Relaxed crystal structures

TaRh3H (Pm-3m), relaxed in PBE:
{"group": "Pm-3m", "cell": {"a": 3.941}, "sites": [["Rh", "3c", 0, 0.5, 0.5], ["Ta", "1a", 0, 0, 0], ["H", "1b", 0.5, 0.5, 0.5]]}

TaRu3B (Pm-3m), relaxed in PBE:
{"group": "Pm-3m", "cell": {"a": 4.066}, "sites": [["Ru", "3c", 0, 0.5, 0.5], ["Ta", "1a", 0, 0, 0], ["B", "1b", 0.5, 0.5, 0.5]]}

NbRu3B (Pm-3m), relaxed in PBE:
{"group": "Pm-3m", "cell": {"a": 4.07}, "sites": [["Ru", "3c", 0, 0.5, 0.5], ["Nb", "1a", 0, 0, 0], ["B", "1b", 0.5, 0.5, 0.5]]}

ScIr3H (Pm-3m), relaxed in PBE:
{"group": "Pm-3m", "cell": {"a": 3.995}, "sites": [["Ir", "3c", 0, 0.5, 0.5], ["Sc", "1a", 0, 0, 0], ["H", "1b", 0.5, 0.5, 0.5]]}
